Relaxed structures from a DFT study of an O vacancy near the interface of amorphous SiO2 on amorphous InGaZnO4 (model 2)

They can include metastable forms and reference structures, such as a clean host or a free molecule. Learned potentials proposed many of the starting structures, and made any amorphous part.

A reaction's end (Ga20H2In20O149SSi35Zn20), relaxed in r2SCAN:
247
Lattice="11 0 0 0 11 0 0 0 26.7144" pbc="T T T"
O 6.999 1.381 0.114
In 8.387 5.728 0.088
In 0.016 9.003 0.073
O 3.541 9.075 0.119
Zn 9.015 1.099 0.239
O 7.241 3.893 0.506
Zn 10.71 3.456 0.64
O 6.724 6.889 0.731
O 6.835 9.461 0.935
Zn 5.91 0.142 1.011
O 9.767 10.507 1.012
Ga 2.553 10.517 1.097
Zn 2.702 7.586 1.247
O 9.757 7.777 1.298
Zn 2.335 2.54 1.74
O 3.979 6.253 1.692
O 4.235 0.032 1.805
O 9.51 2.363 1.79
O 1.469 9.16 1.813
O 0.997 4.057 2.028
O 9.061 5.297 2.091
O 1.624 0.832 2.154
Zn 10.724 6.506 2.338
In 8.525 9.198 2.287
Zn 10.561 0.712 2.457
In 7.883 3.415 2.583
In 5.74 6.66 2.596
O 3.54 3.331 2.942
O 1.494 6.819 2.945
In 2.853 5.246 3.187
O 6.588 1.978 3.35
O 7.482 7.625 3.465
Ga 4.555 10.255 3.48
O 8.931 10.805 3.55
O 6.748 5.054 3.643
Ga 1.622 8.574 3.644
O 3.526 8.748 3.717
In 0.065 3.609 3.828
Ga 8.496 5.959 3.838
O 6.355 10.176 3.772
Zn 4.807 2.392 4.014
O 0.159 1.629 4.248
Zn 1.909 0.814 4.269
Ga 7.352 0.657 4.433
O 9.136 4.053 4.404
O 4.439 6.258 4.417
O 10.078 6.708 4.413
O 3.849 0.627 4.494
O 0.904 10.004 4.614
O 1.544 4.641 5.082
Zn 6.877 8.672 5.124
Zn 10.072 0.093 5.159
Ga 5.723 5.141 5.332
Ga 3.713 7.715 5.458
O 8.618 1.347 5.649
O 4.557 3.642 5.586
O 1.784 7.776 5.55
O 5.019 9.016 5.971
Ga 2.762 3.617 6.137
In 0.238 6.335 6.127
O 6.638 6.735 6.128
O 8.301 9.57 6.1
O 6.164 0.969 6.237
O 2.353 1.802 6.285
In 9.019 3.249 6.418
O 7.027 4.228 6.414
In 4.291 0.081 6.517
Ga 1.078 9.481 6.463
O 10.976 10.975 6.931
O 3.969 6.671 7.029
O 9.538 5.314 7.119
Zn 7.845 0.392 7.291
Zn 6.136 2.69 7.274
Ga 7.722 5.798 7.329
O 2.676 9.893 7.261
Ga 0.879 1.489 7.415
O 10.878 3.027 7.413
O 10.855 8.324 7.442
Zn 5.554 7.753 7.498
Ga 9.034 8.842 7.582
O 2.796 4.12 7.896
O 8.032 2.278 8.13
O 1.054 6.101 8.184
Ga 2.957 5.959 8.36
O 8.184 7.408 8.359
O 4.402 0.636 8.586
Zn 10.99 4.51 8.673
O 8.358 10.134 8.784
Zn 3.323 2.511 8.867
O 5.389 3.076 9.006
O 1.648 1.442 9.092
O 7.177 5.249 9.076
O 5.397 8.756 9.054
Ga 0.646 7.829 9.227
In 3.516 9.733 9.175
O 2.558 7.761 9.538
Ga 8.588 2.719 9.806
O 4.153 5.771 9.805
Ga 8.695 6.19 9.824
Ga 5.634 4.659 9.925
O 0.495 9.593 10.029
Zn 9.824 10.585 10.007
O 9.481 4.401 10.146
O 9.942 1.52 10.177
O 10.308 7.09 10.236
In 7.012 8.962 10.303
In 5.254 1.356 10.431
Ga 0.676 2.011 10.521
O 3.669 2.659 10.848
O 1.027 3.832 10.824
O 7.34 2.186 11.091
Ga 3.682 7.108 11.116
O 3.477 10.624 11.057
O 7.861 7.138 11.188
O 6.089 10.646 11.313
O 8.722 9.757 11.516
Ga 2.724 3.942 11.654
In 1.551 10.142 11.744
O 5.879 4.767 11.76
Zn 10.57 4.698 11.908
O 5.286 7.891 11.856
O 0.899 1.129 12.106
O 2.963 5.717 12.218
In 9.635 7.968 12.256
O 2.691 8.297 12.262
In 7.649 0.435 12.411
Zn 6.91 3.416 12.666
O 10.757 6.324 12.848
In 6.661 6.444 12.786
In 4.382 9.672 12.75
Zn 1.439 7.09 13.16
O 0.289 9.086 13.304
O 2.572 3.463 13.429
O 6.206 1.838 13.46
O 8.052 4.766 13.538
O 10.317 3.493 13.6
O 8.139 7.61 13.845
O 2.43 10.505 13.805
O 8.977 0.737 13.854
In 0.934 2.138 13.893
In 3.445 5.139 14.247
O 5.557 10.497 14.205
O 5.242 6.299 14.424
Si 1.123 9.879 14.493
Si 9.157 4.131 14.575
Si 5.607 1.022 14.737
O 0.16 0.103 15
O 2.132 6.549 15.047
Si 9.518 0.003 15.152
O 4.164 1.635 15.167
O 8.297 3.056 15.437
Si 8.139 8.138 15.375
O 8.975 9.509 15.354
O 1.638 2.52 15.73
O 9.839 5.059 15.739
Si 5.265 7.302 15.738
O 3.969 8.271 15.698
O 6.57 8.218 15.804
O 1.392 8.944 15.776
O 6.585 1.177 16.036
Si 3.175 2.491 16.094
O 3.86 4.074 16.146
Si 2.455 7.774 16.081
O 9.175 0.809 16.501
Si 7.971 1.881 16.492
O 8.807 7.248 16.53
O 5.097 6.284 16.986
Si 9.408 5.864 17.085
Si 4.664 4.796 17.426
O 3.24 2.02 17.62
O 2.405 7.428 17.642
O 5.953 3.933 17.768
O 7.96 2.433 18.009
O 8.293 5.071 17.95
O 10.608 6.212 18.112
O 0.787 0.868 18.369
Si 7.396 3.854 18.505
O 3.711 4.844 18.702
Si 2.13 1.762 18.752
Si 2.182 7.758 19.236
O 10.019 9.865 19.246
O 1.532 3.151 19.319
O 2.512 9.335 19.477
Si 10.866 0.24 19.554
Si 0.116 6.648 19.61
O 3.058 0.934 19.795
O 7.277 3.884 20.109
O 3.345 7.004 20.085
Si 3.808 5.475 20.202
O 9.803 1.244 20.279
O 9.969 7.538 20.395
O 0.361 5.246 20.454
Si 2.493 10.595 20.5
Si 9.425 9.055 20.568
Si 1.372 3.989 20.691
O 5.298 5.443 20.77
O 0.94 10.942 20.753
O 7.821 9.028 20.915
O 2.812 4.603 21.123
Si 6.47 4.51 21.369
Si 9.346 0.67 21.74
O 0.968 2.904 21.817
O 9.852 10.081 21.808
O 7.733 0.53 21.859
O 3.253 10.446 21.89
O 5.793 3.322 22.237
O 7.426 5.447 22.242
Si 7.289 9.972 22.168
O 5.698 9.8 22.256
S 1.467 8.203 22.487
H 0.341 7.524 22.741
H 0.898 9.362 22.848
O 9.981 1.583 22.904
Si 4.449 10.551 22.95
Si 0.437 2.247 23.182
O 4.917 1.059 23.304
O 9.695 4.981 23.422
O 8.887 7.386 23.372
Si 8.323 5.858 23.517
Si 5.292 2.602 23.579
O 7.878 9.703 23.664
O 1.316 1.142 24.01
O 3.925 3.278 24.189
O 0.478 3.41 24.289
O 3.904 9.834 24.287
O 1.02 5.901 24.361
Si 8.891 8.658 24.383
Si 10.816 4.839 24.556
O 6.453 2.786 24.716
O 10.323 9.183 24.843
O 7.591 5.618 24.906
O 3.336 7.24 24.914
Si 4.039 8.638 25.365
Si 2.13 6.304 25.468
O 5.634 8.375 25.457
Si 1.178 1.216 25.647
Si 3.468 3.434 25.731
O 8.188 8.178 25.789
O 2.797 4.878 25.994
O 10.234 4.866 26.085
O 10.769 1.78 26.211
O 2.368 2.289 26.246
Si 6.38 2.84 26.343
O 1.521 10.76 26.256
O 1.342 7.112 26.626
Si 6.774 8.25 26.56
O 4.773 3.065 26.662

A reaction's end (Ga20H2In20O149SSi35Zn20), relaxed in r2SCAN:
247
Lattice="11 0 0 0 11 0 0 0 26.7144" pbc="T T T"
In 0.017 8.995 0.029
In 8.449 5.787 0.106
O 3.523 9.044 0.074
Zn 9.05 1.139 0.238
O 7.022 1.463 0.173
Zn 10.753 3.488 0.62
O 7.255 3.983 0.603
O 6.765 6.929 0.738
O 6.819 9.494 0.877
Zn 5.917 0.183 0.987
O 9.774 10.513 0.975
Ga 2.561 10.49 1.087
Zn 2.691 7.549 1.204
O 9.737 7.766 1.246
Zn 2.381 2.521 1.73
O 3.983 6.234 1.673
O 4.244 0.007 1.782
O 9.556 2.388 1.791
O 1.461 9.138 1.786
O 1.045 4.045 2.015
O 1.644 0.819 2.148
O 9.117 5.314 2.112
In 8.505 9.21 2.239
Zn 10.725 6.544 2.344
Zn 10.584 0.702 2.439
In 7.919 3.422 2.61
In 5.748 6.646 2.572
O 3.565 3.32 2.949
O 1.499 6.815 2.934
In 2.855 5.232 3.172
O 6.609 1.988 3.363
O 7.485 7.638 3.447
Ga 4.562 10.25 3.468
O 8.943 10.799 3.524
O 6.769 5.067 3.65
Ga 1.626 8.573 3.626
O 3.526 8.746 3.701
In 0.073 3.598 3.796
Ga 8.507 5.983 3.84
O 6.364 10.178 3.753
Zn 4.827 2.386 4.03
O 0.165 1.622 4.235
Zn 1.918 0.81 4.264
Ga 7.366 0.647 4.418
O 9.159 4.061 4.411
O 4.441 6.255 4.406
O 10.074 6.747 4.428
O 3.859 0.621 4.487
O 0.908 9.999 4.603
Zn 10.081 0.091 5.143
O 1.543 4.636 5.068
Zn 6.879 8.671 5.11
Ga 5.728 5.144 5.326
Ga 3.708 7.71 5.445
O 1.778 7.773 5.543
O 8.619 1.333 5.644
O 4.562 3.644 5.594
O 5.015 9.014 5.948
Ga 2.759 3.612 6.125
In 0.237 6.335 6.125
O 6.635 6.737 6.131
O 8.294 9.565 6.1
O 6.155 0.97 6.244
O 2.35 1.795 6.276
In 9.01 3.243 6.41
O 7.027 4.228 6.414
In 4.286 0.077 6.519
Ga 1.075 9.474 6.457
O 10.979 10.973 6.92
O 3.95 6.679 7.031
O 9.53 5.314 7.121
Zn 7.832 0.39 7.288
Zn 6.117 2.696 7.275
Ga 7.713 5.797 7.336
O 2.673 9.884 7.258
Ga 0.876 1.49 7.409
O 10.865 3.022 7.406
Zn 5.541 7.759 7.482
O 10.851 8.331 7.463
Ga 9.028 8.842 7.585
O 2.772 4.118 7.881
O 8.016 2.281 8.127
O 1.036 6.108 8.193
Ga 2.933 5.95 8.352
O 8.181 7.406 8.373
O 4.373 0.638 8.592
Zn 10.95 4.52 8.649
O 8.351 10.135 8.785
Zn 3.293 2.533 8.892
O 5.347 3.083 9.002
O 5.392 8.78 9.022
O 1.625 1.457 9.097
O 7.139 5.257 9.08
In 3.5 9.729 9.177
Ga 0.62 7.829 9.255
O 2.528 7.779 9.572
Ga 8.566 2.723 9.805
O 4.085 5.758 9.82
Ga 8.666 6.183 9.84
Ga 5.586 4.668 9.917
Zn 9.808 10.585 10.018
O 9.465 4.402 10.136
O 0.464 9.582 10.085
O 9.915 1.523 10.193
O 10.293 7.064 10.269
In 6.994 8.943 10.292
In 5.222 1.349 10.429
Ga 0.652 2.022 10.528
O 3.651 2.666 10.887
O 1.024 3.834 10.854
O 7.298 2.184 11.072
Ga 3.611 7.101 11.139
O 3.445 10.618 11.059
O 7.828 7.123 11.206
O 6.071 10.631 11.299
O 8.705 9.735 11.52
Ga 2.716 3.949 11.714
O 5.8 4.774 11.752
O 5.246 7.885 11.803
In 1.529 10.144 11.791
Zn 10.59 4.746 11.895
O 0.874 1.132 12.109
O 2.921 5.734 12.264
In 9.594 7.951 12.282
O 2.668 8.299 12.328
In 7.641 0.436 12.375
Zn 6.782 3.391 12.643
In 4.38 9.661 12.718
In 6.577 6.446 12.793
O 10.759 6.341 12.9
Zn 1.37 7.217 13.324
O 6.162 1.771 13.428
O 0.292 9.055 13.423
O 2.479 3.534 13.496
O 10.214 3.487 13.532
O 7.926 4.748 13.5
O 8.97 0.726 13.816
O 2.412 10.529 13.819
In 0.841 2.167 13.88
O 8.081 7.589 13.852
O 5.519 10.431 14.217
In 3.283 5.268 14.328
O 5.102 6.441 14.419
Si 9.033 4.084 14.503
Si 1.131 9.925 14.566
Si 5.553 0.967 14.712
O 0.123 0.137 15.001
O 4.101 1.589 15.09
Si 9.485 10.999 15.128
O 8.185 2.985 15.343
O 8.94 9.505 15.32
O 2.107 6.677 15.367
Si 8.123 8.126 15.38
O 1.573 2.484 15.719
O 9.687 4.998 15.677
Si 5.241 7.301 15.822
O 6.577 8.174 15.878
O 1.436 9.101 15.912
O 6.506 1.137 16.027
Si 3.128 2.47 16.003
O 4.001 8.317 16.023
O 3.833 4.043 16.053
Si 2.453 7.942 16.384
O 9.11 0.793 16.474
Si 7.897 1.851 16.452
O 8.872 7.26 16.509
Si 9.184 5.766 17.011
O 5.143 6.152 16.965
Si 4.583 4.705 17.391
O 3.242 2.056 17.545
O 7.881 5.087 17.689
O 5.733 3.736 17.909
O 7.914 2.444 17.952
O 2.328 7.911 18.012
O 10.271 5.807 18.178
O 0.931 0.797 18.306
Si 7.254 3.816 18.463
O 3.529 4.856 18.579
Si 2.128 1.872 18.683
O 1.391 3.211 19.202
O 10.187 9.735 19.197
H 1.18 6.536 19.305
Si 0.075 0.087 19.491
Si 10.822 6.208 19.645
Si 2.84 8.189 19.566
O 3.445 9.697 19.613
O 3.099 1.328 19.864
O 3.917 7.031 19.878
O 7.356 3.904 20.073
Si 3.775 5.436 20.08
O 10.059 1.119 20.239
O 9.92 7.395 20.324
Si 9.511 8.951 20.503
Si 2.851 10.9 20.544
Si 1.241 3.929 20.648
O 10.924 4.886 20.607
O 1.238 10.733 20.587
O 5.157 5.028 20.747
O 7.906 9.012 20.849
O 2.546 4.858 20.948
Si 6.479 4.368 21.365
S 1.83 7.907 21.469
H 1.118 9.032 21.617
O 7.909 0.488 21.737
Si 9.528 0.562 21.677
O 10.027 9.962 21.73
O 1.169 2.765 21.771
O 3.437 10.98 22.017
Si 7.374 9.972 22.088
O 5.771 9.862 22.198
O 5.984 3.108 22.258
O 7.284 5.42 22.272
O 10.126 1.485 22.849
Si 4.616 10.633 23.038
Si 0.545 2.216 23.149
O 8.815 7.353 23.324
O 9.582 4.925 23.417
Si 8.237 5.839 23.521
O 7.973 9.723 23.582
O 5.272 0.975 23.659
Si 5.48 2.573 23.682
O 1.419 1.171 24.038
O 4.047 3.222 24.174
O 0.49 3.446 24.176
O 3.942 9.796 24.23
O 0.929 5.964 24.277
Si 8.919 8.627 24.324
Si 10.771 4.843 24.482
O 6.595 2.951 24.804
O 3.236 7.287 24.789
O 10.378 9.076 24.783
O 7.566 5.671 24.953
Si 4.021 8.611 25.318
Si 2.072 6.315 25.371
O 5.604 8.289 25.436
Si 1.229 1.238 25.658
Si 3.515 3.455 25.688
O 8.179 8.242 25.741
O 2.793 4.891 25.843
O 10.241 4.852 26.039
O 10.815 1.817 26.194
O 2.423 2.312 26.246
O 1.534 10.772 26.258
Si 6.422 2.938 26.417
Si 6.769 8.261 26.52
O 1.332 7.082 26.59
O 4.801 3.15 26.671

A reaction's end (Ga20H2In20O149SSi35Zn20), relaxed in r2SCAN:
247
Lattice="11 0 0 0 11 0 0 0 26.7144" pbc="T T T"
O 7.006 1.385 0.117
In 8.389 5.731 0.086
In 0.013 9.005 0.082
O 3.541 9.072 0.121
Zn 9.022 1.103 0.24
O 7.245 3.898 0.514
Zn 10.71 3.464 0.638
O 6.724 6.89 0.732
O 6.829 9.463 0.93
Zn 5.916 0.149 1.017
O 9.767 10.511 1.018
Ga 2.553 10.521 1.102
Zn 2.7 7.586 1.256
O 9.756 7.781 1.304
Zn 2.335 2.544 1.74
O 3.979 6.254 1.694
O 4.236 0.032 1.805
O 9.516 2.369 1.793
O 1.468 9.162 1.814
O 0.999 4.061 2.027
O 9.064 5.3 2.092
O 1.625 0.836 2.157
Zn 10.723 6.507 2.341
In 8.519 9.202 2.287
Zn 10.561 0.714 2.461
In 7.885 3.416 2.587
In 5.741 6.659 2.596
O 3.542 3.332 2.941
O 1.493 6.822 2.947
In 2.852 5.246 3.188
O 6.588 1.978 3.349
O 7.481 7.627 3.465
Ga 4.555 10.254 3.48
O 6.748 5.054 3.644
Ga 1.619 8.575 3.647
O 8.929 10.807 3.551
O 3.524 8.749 3.717
In 0.063 3.608 3.824
Ga 8.496 5.962 3.839
O 6.355 10.177 3.769
Zn 4.807 2.392 4.013
Zn 1.909 0.817 4.272
O 0.157 1.63 4.25
Ga 7.35 0.657 4.435
O 9.136 4.055 4.405
O 4.438 6.258 4.417
O 10.076 6.711 4.416
O 3.849 0.626 4.494
O 0.902 10.005 4.615
O 1.542 4.641 5.081
Zn 6.876 8.672 5.124
Zn 10.07 0.093 5.16
Ga 5.722 5.141 5.332
Ga 3.711 7.715 5.458
O 4.556 3.642 5.585
O 1.782 7.776 5.552
O 8.618 1.348 5.65
O 5.018 9.016 5.97
Ga 2.76 3.617 6.136
In 0.236 6.334 6.128
O 6.636 6.735 6.128
O 8.3 9.57 6.1
O 6.163 0.968 6.236
O 2.351 1.801 6.284
In 9.019 3.25 6.419
O 7.026 4.227 6.414
In 4.291 0.079 6.517
Ga 1.076 9.48 6.464
O 10.974 10.974 6.932
O 3.968 6.671 7.029
O 9.536 5.313 7.12
Zn 7.845 0.392 7.291
Zn 6.136 2.689 7.273
Ga 7.72 5.798 7.329
O 2.675 9.892 7.261
Ga 0.878 1.488 7.415
O 10.877 3.026 7.415
O 10.853 8.323 7.443
Zn 5.552 7.752 7.498
Ga 9.033 8.841 7.583
O 2.793 4.118 7.895
O 8.03 2.277 8.13
O 1.052 6.1 8.185
Ga 2.955 5.957 8.358
O 8.181 7.407 8.36
O 4.402 0.634 8.586
Zn 10.993 4.507 8.678
O 8.356 10.133 8.784
Zn 3.322 2.51 8.865
O 5.386 3.074 9.005
O 1.648 1.439 9.091
O 7.174 5.248 9.075
O 5.395 8.756 9.053
Ga 0.644 7.827 9.228
In 3.514 9.732 9.176
O 2.556 7.761 9.538
Ga 8.586 2.717 9.806
O 4.15 5.769 9.804
Ga 8.693 6.187 9.823
Ga 5.631 4.657 9.922
O 0.493 9.59 10.031
Zn 9.823 10.582 10.008
O 9.478 4.399 10.146
O 9.94 1.518 10.177
O 10.306 7.088 10.236
In 7.011 8.96 10.303
In 5.252 1.353 10.431
Ga 0.675 2.006 10.519
O 3.667 2.657 10.847
O 1.024 3.83 10.819
O 7.337 2.182 11.088
Ga 3.678 7.105 11.116
O 3.475 10.622 11.058
O 7.858 7.135 11.187
O 6.087 10.643 11.313
O 8.72 9.753 11.516
Ga 2.721 3.94 11.651
In 1.549 10.137 11.747
O 5.873 4.764 11.757
Zn 10.568 4.695 11.905
O 5.284 7.888 11.854
O 0.898 1.125 12.104
O 2.959 5.715 12.217
In 9.633 7.964 12.256
O 2.689 8.294 12.263
In 7.649 0.432 12.409
Zn 6.903 3.412 12.662
In 4.381 9.668 12.749
O 10.755 6.32 12.846
In 6.657 6.44 12.783
Zn 1.436 7.089 13.163
O 0.288 9.079 13.309
O 2.564 3.462 13.425
O 6.203 1.832 13.457
O 8.046 4.761 13.531
O 10.31 3.487 13.593
O 8.981 0.737 13.849
O 8.135 7.606 13.842
O 2.427 10.5 13.808
In 0.927 2.134 13.89
In 3.439 5.135 14.245
O 5.554 10.492 14.206
O 5.237 6.295 14.422
Si 1.121 9.874 14.498
Si 9.15 4.125 14.567
Si 5.602 1.018 14.735
O 0.157 0.098 15.003
O 2.129 6.545 15.05
Si 9.515 0.002 15.149
O 4.158 1.633 15.158
O 8.966 9.509 15.348
O 8.288 3.052 15.43
Si 8.137 8.135 15.371
O 1.632 2.519 15.726
O 9.832 5.054 15.728
Si 5.263 7.296 15.738
O 3.967 8.265 15.702
O 6.568 8.211 15.805
O 1.392 8.94 15.782
O 6.578 1.176 16.035
Si 3.169 2.485 16.089
O 3.856 4.068 16.143
Si 2.454 7.768 16.086
O 9.169 0.808 16.497
Si 7.965 1.88 16.49
O 8.813 7.249 16.524
O 5.097 6.275 16.985
Si 9.403 5.858 17.074
Si 4.657 4.79 17.424
O 3.235 2.008 17.612
O 2.408 7.419 17.648
O 5.941 3.925 17.779
O 8.28 5.073 17.936
O 7.957 2.435 18.005
O 10.608 6.193 18.097
O 0.783 0.843 18.359
Si 7.392 3.855 18.502
Si 2.124 1.74 18.743
O 3.695 4.845 18.694
Si 2.172 7.749 19.24
O 10.016 9.845 19.241
O 1.524 3.127 19.311
Si 10.867 0.217 19.549
O 2.525 9.32 19.483
Si 0.104 6.628 19.599
O 3.054 0.913 19.78
O 7.282 3.89 20.108
O 3.316 6.982 20.111
Si 3.795 5.455 20.201
O 9.807 1.221 20.279
O 0.356 5.225 20.436
O 9.946 7.512 20.371
Si 2.495 10.581 20.508
Si 9.415 9.031 20.56
Si 1.362 3.966 20.681
O 0.941 10.925 20.75
O 5.286 5.427 20.767
O 7.814 9.012 20.916
O 2.805 4.574 21.119
Si 6.469 4.507 21.368
Si 9.357 0.64 21.739
O 0.956 2.887 21.81
O 9.86 10.047 21.802
O 7.743 0.512 21.851
O 3.28 10.487 21.887
O 5.801 3.313 22.235
O 7.41 5.452 22.245
Si 7.296 9.96 22.174
O 5.705 9.788 22.273
S 1.256 8.146 22.392
H 2.53 7.862 22.686
O 9.988 1.55 22.908
Si 4.465 10.561 22.956
H 1.254 9.301 23.071
Si 0.434 2.235 23.181
O 4.949 1.055 23.337
O 9.682 4.981 23.421
O 8.865 7.39 23.372
Si 8.315 5.863 23.518
Si 5.31 2.606 23.588
O 7.89 9.711 23.671
O 1.327 1.145 24.015
O 3.939 3.28 24.192
O 0.46 3.404 24.281
O 3.894 9.829 24.279
O 1.027 5.885 24.365
Si 8.9 8.656 24.384
Si 10.809 4.84 24.545
O 6.469 2.801 24.722
O 7.583 5.62 24.908
O 3.293 7.273 24.876
O 10.327 9.185 24.855
Si 4.036 8.643 25.367
Si 2.123 6.303 25.471
O 5.626 8.359 25.455
Si 1.186 1.224 25.65
Si 3.481 3.442 25.733
O 8.188 8.18 25.79
O 2.83 4.895 25.992
O 10.232 4.868 26.08
O 10.776 1.783 26.218
O 2.37 2.306 26.247
Si 6.389 2.845 26.348
O 1.533 10.768 26.257
O 1.344 7.107 26.635
Si 6.773 8.248 26.557
O 4.781 3.064 26.665

A reaction's end (Ga20H2In20O149SSi35Zn20), relaxed in r2SCAN:
247
Lattice="11 0 0 0 11 0 0 0 26.7144" pbc="T T T"
In 0.015 8.998 0.033
In 8.453 5.796 0.107
O 3.516 9.039 0.07
Zn 9.052 1.143 0.237
O 7.023 1.469 0.176
Zn 10.754 3.494 0.616
O 7.257 3.989 0.606
O 6.762 6.93 0.739
O 6.814 9.496 0.874
Zn 5.916 0.187 0.983
O 9.771 10.516 0.976
Ga 2.56 10.489 1.085
Zn 2.686 7.544 1.201
O 9.735 7.768 1.247
Zn 2.381 2.519 1.728
O 3.98 6.231 1.671
O 4.244 0.005 1.778
O 9.559 2.393 1.791
O 1.459 9.137 1.784
O 1.047 4.045 2.013
O 1.645 0.817 2.148
O 9.119 5.316 2.112
In 8.499 9.212 2.239
Zn 10.583 0.702 2.439
Zn 10.721 6.549 2.35
In 7.919 3.423 2.61
In 5.744 6.644 2.571
O 3.565 3.318 2.947
O 1.498 6.815 2.932
In 2.853 5.23 3.172
O 6.609 1.989 3.362
O 7.482 7.638 3.446
Ga 4.562 10.249 3.466
O 8.941 10.799 3.524
O 6.768 5.067 3.649
Ga 1.626 8.573 3.625
O 3.525 8.746 3.7
In 0.071 3.597 3.791
Ga 8.504 5.983 3.84
O 6.364 10.177 3.752
Zn 4.826 2.385 4.029
O 0.164 1.622 4.233
Zn 1.918 0.81 4.263
Ga 7.365 0.648 4.418
O 9.157 4.062 4.41
O 4.439 6.254 4.404
O 10.071 6.748 4.429
O 3.858 0.619 4.485
O 0.908 9.998 4.602
Zn 10.079 0.09 5.142
O 1.541 4.635 5.065
Zn 6.877 8.671 5.109
Ga 5.726 5.143 5.325
Ga 3.707 7.709 5.444
O 1.777 7.772 5.541
O 8.619 1.333 5.644
O 4.56 3.643 5.593
O 5.013 9.013 5.947
Ga 2.757 3.61 6.123
In 0.235 6.334 6.124
O 6.633 6.735 6.13
O 8.292 9.565 6.1
O 6.154 0.969 6.242
O 2.349 1.794 6.274
In 9.009 3.242 6.41
O 7.026 4.226 6.412
In 4.285 0.075 6.517
Ga 1.074 9.473 6.456
O 10.978 10.972 6.919
O 3.949 6.678 7.03
O 9.529 5.313 7.12
Zn 7.831 0.389 7.288
Zn 6.117 2.695 7.274
Ga 7.711 5.796 7.335
O 2.672 9.883 7.257
Ga 0.875 1.489 7.408
O 10.865 3.021 7.405
Zn 5.54 7.758 7.481
O 10.85 8.33 7.462
Ga 9.027 8.841 7.584
O 2.769 4.117 7.879
O 8.014 2.28 8.126
O 1.035 6.107 8.192
Ga 2.931 5.949 8.35
O 8.179 7.405 8.372
O 4.372 0.636 8.591
Zn 10.951 4.518 8.65
O 8.35 10.133 8.785
Zn 3.292 2.532 8.891
O 5.345 3.081 8.999
O 5.389 8.777 9.022
O 1.625 1.454 9.096
O 7.137 5.256 9.078
In 3.498 9.728 9.177
Ga 0.618 7.828 9.254
O 2.526 7.778 9.572
Ga 8.565 2.721 9.804
O 4.083 5.757 9.819
Ga 8.664 6.181 9.838
Ga 5.584 4.667 9.914
Zn 9.807 10.584 10.018
O 9.464 4.401 10.135
O 0.463 9.58 10.086
O 9.914 1.521 10.191
O 10.291 7.062 10.268
In 6.993 8.942 10.291
In 5.22 1.347 10.428
Ga 0.652 2.019 10.526
O 3.65 2.664 10.886
O 1.023 3.832 10.852
O 7.296 2.18 11.069
Ga 3.609 7.099 11.138
O 3.443 10.617 11.06
O 7.826 7.122 11.205
O 6.069 10.629 11.299
O 8.704 9.733 11.52
Ga 2.714 3.947 11.713
O 5.796 4.772 11.749
O 5.244 7.882 11.804
In 1.527 10.141 11.794
Zn 10.588 4.743 11.892
O 0.872 1.129 12.108
O 2.92 5.732 12.263
In 9.593 7.948 12.281
O 2.666 8.297 12.329
In 7.639 0.433 12.375
Zn 6.778 3.388 12.637
In 4.378 9.659 12.718
In 6.575 6.443 12.79
O 10.758 6.338 12.898
Zn 1.368 7.215 13.325
O 6.159 1.77 13.426
O 0.289 9.051 13.426
O 2.477 3.531 13.494
O 10.21 3.479 13.526
O 7.924 4.744 13.493
O 8.967 0.724 13.817
O 2.407 10.526 13.822
In 0.839 2.163 13.879
O 8.079 7.586 13.851
O 5.514 10.432 14.218
In 3.282 5.264 14.327
O 5.103 6.434 14.42
Si 9.029 4.078 14.495
Si 1.127 9.921 14.57
Si 5.548 0.969 14.711
O 0.119 0.135 15.004
O 4.097 1.595 15.086
Si 9.481 10.998 15.13
O 8.181 2.985 15.342
O 8.937 9.504 15.321
O 2.106 6.674 15.364
Si 8.122 8.124 15.379
O 1.568 2.485 15.719
O 9.686 4.996 15.664
Si 5.239 7.302 15.819
O 6.576 8.172 15.877
O 1.433 9.097 15.915
O 6.5 1.139 16.026
Si 3.123 2.47 16.005
O 3.998 8.318 16.011
O 3.826 4.045 16.061
Si 2.454 7.938 16.38
O 9.104 0.793 16.475
Si 7.891 1.852 16.452
O 8.873 7.256 16.505
Si 9.191 5.762 17
O 5.135 6.159 16.969
Si 4.575 4.713 17.395
O 3.237 2.045 17.543
O 7.893 5.088 17.694
O 5.728 3.749 17.916
O 7.904 2.446 17.952
O 2.339 7.893 18.009
O 10.3 5.796 18.15
O 0.934 0.77 18.319
Si 7.252 3.82 18.465
O 3.523 4.871 18.585
Si 2.125 1.853 18.683
O 1.391 3.199 19.192
O 10.208 9.698 19.225
H 1.151 6.569 19.375
Si 0.088 0.055 19.514
Si 10.785 6.195 19.638
Si 2.825 8.194 19.566
O 3.454 9.694 19.614
O 3.1 1.325 19.864
O 3.884 7.037 19.935
O 7.35 3.915 20.074
Si 3.763 5.437 20.09
O 10.068 1.097 20.245
O 9.844 7.347 20.314
Si 9.523 8.925 20.534
Si 1.224 3.911 20.636
O 10.906 4.867 20.592
O 1.254 10.714 20.607
Si 2.862 10.898 20.554
O 5.139 5.018 20.76
O 2.518 4.863 20.95
O 7.91 9.003 20.865
Si 6.473 4.369 21.369
S 1.645 8.188 21.396
O 7.904 0.488 21.74
Si 9.525 0.55 21.683
H 1.917 6.9 21.663
O 1.162 2.756 21.765
O 10.015 9.957 21.752
O 3.467 0.008 22.017
Si 7.379 9.97 22.095
O 5.776 9.854 22.208
O 5.989 3.103 22.26
O 7.274 5.425 22.276
O 10.118 1.486 22.851
Si 4.629 10.637 23.045
Si 0.539 2.21 23.146
O 8.811 7.359 23.325
O 9.582 4.934 23.408
Si 8.234 5.845 23.52
O 7.969 9.73 23.596
O 5.293 0.972 23.678
Si 5.49 2.57 23.686
O 1.419 1.174 24.038
O 4.053 3.218 24.172
O 0.487 3.449 24.166
O 3.942 9.801 24.231
O 0.936 5.964 24.259
Si 8.918 8.632 24.328
Si 10.771 4.846 24.474
O 6.601 2.961 24.807
O 3.23 7.292 24.772
O 10.376 9.076 24.792
O 7.57 5.671 24.954
Si 4.017 8.612 25.313
Si 2.072 6.317 25.363
O 5.598 8.284 25.435
Si 1.229 1.24 25.657
Si 3.517 3.456 25.684
O 8.176 8.238 25.743
O 2.795 4.893 25.831
O 10.247 4.86 26.032
O 10.816 1.823 26.192
O 2.425 2.316 26.245
O 1.534 10.776 26.259
Si 6.424 2.945 26.419
Si 6.765 8.26 26.52
O 1.33 7.078 26.582
O 4.802 3.155 26.671
